Relaxed structures: P21/m ZrTe3(001) on Pnma TiSi(001)

5 cells of ZrTe3(001) on 5 of TiSi(001), with [120] along [120]; the film is strained by +2.0% and −1.7% in the plane and +0.3% along its normal. The learned potential PET-MAD placed the film on the substrate, for up to three pairs of terminations. DFT then relaxed up to 6 Å on each side of the interface, with the rest of the substrate held and the rest of the film rigid, and the same atoms of each slab alone.

The interface (50 Si, 60 Te, 50 Ti and 20 Zr atoms), relaxed in r2SCAN+rVV10:
180
Lattice="-7.2539 6.4998 0 -10.8808 -6.4998 0 0 0 44.8" pbc="T T F"
Si -15.416 0.216 7.217
Si -11.789 0.216 7.217
Si -8.162 0.216 7.217
Si -4.535 0.216 7.217
Si -0.908 0.216 7.217
Ti -9.977 -4.592 7.315
Ti -13.604 1.908 7.315
Ti -9.977 1.908 7.315
Ti -6.35 1.908 7.315
Ti -2.723 1.908 7.315
Si -11.79 -2.946 8.142
Si -8.163 -2.946 8.142
Si -11.79 3.554 8.142
Si -8.163 3.554 8.142
Si -4.536 3.554 8.142
Ti -13.603 -1.117 8.377
Ti -9.976 -1.117 8.377
Ti -6.349 -1.117 8.377
Ti -2.722 -1.117 8.377
Ti -6.349 5.382 8.377
Ti -11.789 -5.337 9.665
Si -13.602 -3.519 9.7
Si -9.975 -3.519 9.7
Si -6.348 -3.519 9.7
Ti -15.416 1.163 9.665
Ti -11.789 1.163 9.665
Ti -8.162 1.163 9.665
Ti -4.535 1.163 9.665
Si -9.975 2.981 9.7
Si -6.348 2.981 9.7
Ti -15.415 -2.097 10.825
Ti -11.788 -2.097 10.825
Ti -8.161 -2.097 10.825
Ti -4.534 -2.097 10.825
Si -17.229 -0.286 10.776
Si -13.602 -0.286 10.776
Si -9.975 -0.286 10.776
Si -6.348 -0.286 10.776
Si -2.721 -0.286 10.776
Ti -8.161 4.403 10.825
Ti -9.974 -4.393 12.113
Ti -13.601 2.107 12.113
Ti -9.974 2.107 12.113
Ti -6.347 2.107 12.113
Ti -2.72 2.107 12.113
Si -15.415 0.286 12.195
Si -11.787 0.286 12.195
Si -8.161 0.286 12.195
Si -4.534 0.286 12.195
Si -0.907 0.286 12.195
Si -11.787 -2.964 13.245
Si -8.161 -2.964 13.245
Si -11.787 3.536 13.245
Si -8.161 3.536 13.245
Si -4.534 3.536 13.245
Ti -13.596 -1.135 13.35
Ti -9.969 -1.143 13.336
Ti -6.346 -1.139 13.348
Ti -2.72 -1.138 13.345
Ti -6.344 5.364 13.349
Ti -11.783 -5.346 14.629
Ti -15.41 1.133 14.635
Ti -11.783 1.137 14.631
Ti -8.155 1.153 14.642
Ti -4.545 1.161 14.635
Si -13.601 -3.526 14.666
Si -9.966 -3.537 14.676
Si -6.337 -3.545 14.708
Si -9.975 2.97 14.691
Si -6.358 2.983 14.685
Ti -15.424 -2.077 15.757
Ti -11.778 -2.075 15.752
Ti -8.145 -2.075 15.771
Ti -4.522 -2.053 15.789
Si -17.231 -0.266 15.796
Si -13.59 -0.281 15.802
Si -9.958 -0.276 15.762
Si -6.346 -0.259 15.789
Si -2.728 -0.236 15.77
Ti -8.181 4.442 15.796
Ti -2.766 2.18 17.046
Ti -9.938 -4.371 17.068
Ti -13.587 2.089 17.145
Ti -9.96 2.132 17.098
Ti -6.36 2.178 17.076
Si -15.41 0.236 17.285
Si -11.754 0.249 17.282
Si -8.148 0.262 17.312
Si -4.541 0.341 17.279
Si -0.925 0.349 17.257
Si -11.772 -3.054 18.138
Si -11.768 3.447 18.14
Si -8.131 -3.027 18.154
Ti -9.972 -1.356 18.211
Si -8.184 3.486 18.242
Si -4.551 3.577 18.221
Ti -6.285 -1.301 18.342
Ti -2.715 -1.227 18.315
Ti -13.532 -1.254 18.356
Ti -6.425 5.344 18.424
Te -13.609 1.034 20.465
Te -4.332 -1.031 20.633
Te -1.198 -0.37 20.587
Te -16.508 0.406 20.67
Te -12.981 -2.816 20.81
Te -10.734 1.613 20.764
Te -10.002 -2.208 20.885
Te -7.83 2.324 20.876
Te -4.976 2.908 20.9
Te -7.202 -1.59 20.97
Zr -11.124 -4.479 22.433
Zr -11.863 -0.578 22.432
Zr -6.038 0.692 22.514
Zr -12.56 3.224 22.456
Zr -6.747 4.552 22.476
Te -3.106 1.316 23.543
Te -8.194 -3.902 23.573
Te -14.739 -1.247 23.572
Te -8.937 0.053 23.613
Te -9.665 3.951 23.574
Te -11.461 -2.556 24.609
Te -5.643 -1.3 24.631
Te -18.003 0.057 24.598
Te -12.214 1.318 24.638
Te -6.389 2.633 24.673
Zr -14.364 -3.216 25.776
Zr -8.561 -1.916 25.776
Zr -2.758 -0.616 25.776
Zr -15.089 0.684 25.776
Zr -9.286 1.984 25.776
Te -9.586 -4.148 27.45
Te -16.114 -1.548 27.45
Te -10.311 -0.248 27.45
Te -4.508 1.052 27.45
Te -11.036 3.652 27.45
Te -12.657 -4.888 27.517
Te -6.854 -3.588 27.517
Te -13.382 -0.988 27.517
Te -7.579 0.312 27.517
Te -8.305 4.212 27.517
Te -11.455 -2.521 30.849
Te -5.652 -1.221 30.849
Te -17.984 0.079 30.849
Te -12.181 1.379 30.849
Te -6.377 2.679 30.849
Te -8.73 -1.99 30.924
Te -2.927 -0.691 30.924
Te -15.258 0.609 30.924
Te -9.455 1.909 30.924
Te -3.652 3.209 30.924
Zr -9.755 -4.216 32.598
Zr -16.283 -1.616 32.598
Zr -10.48 -0.316 32.598
Zr -4.677 0.984 32.598
Zr -11.206 3.584 32.598
Te -12.646 -4.858 33.724
Te -6.843 -3.558 33.724
Te -13.371 -0.958 33.724
Te -7.568 0.342 33.724
Te -8.294 4.242 33.724
Te -10.116 -2.265 34.795
Te -4.313 -0.965 34.795
Te -16.645 0.335 34.795
Te -10.842 1.635 34.795
Te -5.038 2.935 34.795
Zr -13.015 -2.912 35.923
Zr -7.212 -1.612 35.923
Zr -1.409 -0.312 35.923
Zr -13.741 0.988 35.923
Zr -7.938 2.288 35.923
Te -11.292 -4.601 37.628
Te -8.225 -3.824 37.611
Te -14.753 -1.224 37.611
Te -12.017 -0.701 37.628
Te -8.95 0.076 37.611
Te -6.214 0.599 37.628
Te -3.147 1.376 37.611
Te -12.742 3.199 37.628
Te -9.676 3.976 37.611
Te -6.939 4.499 37.628

The strained slab of P21/m ZrTe3(001) alone (60 Te and 20 Zr atoms), relaxed in r2SCAN+rVV10:
80
Lattice="-7.2539 6.4998 0 -10.8808 -6.4998 0 0 0 30.24" pbc="T T F"
Te -12.775 -2.789 6.669
Te -10.046 -2.305 6.693
Te -6.972 -1.489 6.669
Te -4.243 -1.005 6.693
Te -1.169 -0.189 6.669
Te -16.574 0.294 6.693
Te -13.5 1.111 6.669
Te -10.771 1.594 6.693
Te -7.697 2.411 6.669
Te -4.968 2.894 6.693
Zr -11.056 -4.499 8.391
Zr -11.781 -0.599 8.391
Zr -5.978 0.701 8.391
Zr -12.506 3.301 8.391
Zr -6.703 4.601 8.391
Te -8.151 -3.849 9.5
Te -14.679 -1.249 9.5
Te -8.876 0.051 9.5
Te -3.073 1.351 9.5
Te -9.602 3.951 9.5
Te -11.421 -2.549 10.604
Te -5.617 -1.249 10.604
Te -17.949 0.051 10.604
Te -12.146 1.351 10.604
Te -6.343 2.651 10.604
Zr -14.318 -3.2 11.715
Zr -8.515 -1.9 11.715
Zr -2.712 -0.6 11.715
Zr -15.044 0.7 11.715
Zr -9.241 2 11.715
Te -9.54 -4.132 13.389
Te -16.069 -1.532 13.389
Te -10.265 -0.232 13.389
Te -4.462 1.068 13.389
Te -10.991 3.667 13.389
Te -12.611 -4.873 13.456
Te -6.808 -3.573 13.456
Te -13.337 -0.973 13.456
Te -7.534 0.327 13.456
Te -8.259 4.227 13.456
Te -11.41 -2.505 16.788
Te -5.607 -1.205 16.788
Te -17.938 0.095 16.788
Te -12.135 1.395 16.788
Te -6.332 2.695 16.788
Te -8.684 -1.975 16.863
Te -2.881 -0.675 16.863
Te -15.213 0.625 16.863
Te -9.41 1.925 16.863
Te -3.607 3.225 16.863
Zr -9.709 -4.201 18.537
Zr -16.238 -1.601 18.537
Zr -10.435 -0.301 18.537
Zr -4.632 0.999 18.537
Zr -11.16 3.599 18.537
Te -12.601 -4.842 19.663
Te -6.797 -3.542 19.663
Te -13.326 -0.942 19.663
Te -7.523 0.358 19.663
Te -8.248 4.258 19.663
Te -10.071 -2.249 20.734
Te -4.268 -0.949 20.734
Te -16.599 0.351 20.734
Te -10.796 1.651 20.734
Te -4.993 2.951 20.734
Zr -12.97 -2.896 21.862
Zr -7.167 -1.596 21.862
Zr -1.364 -0.296 21.862
Zr -13.695 1.004 21.862
Zr -7.892 2.304 21.862
Te -11.246 -4.585 23.567
Te -8.179 -3.808 23.55
Te -14.708 -1.208 23.55
Te -11.972 -0.685 23.567
Te -8.905 0.092 23.55
Te -6.168 0.615 23.567
Te -3.102 1.392 23.55
Te -12.697 3.215 23.567
Te -9.63 3.992 23.55
Te -6.894 4.515 23.567
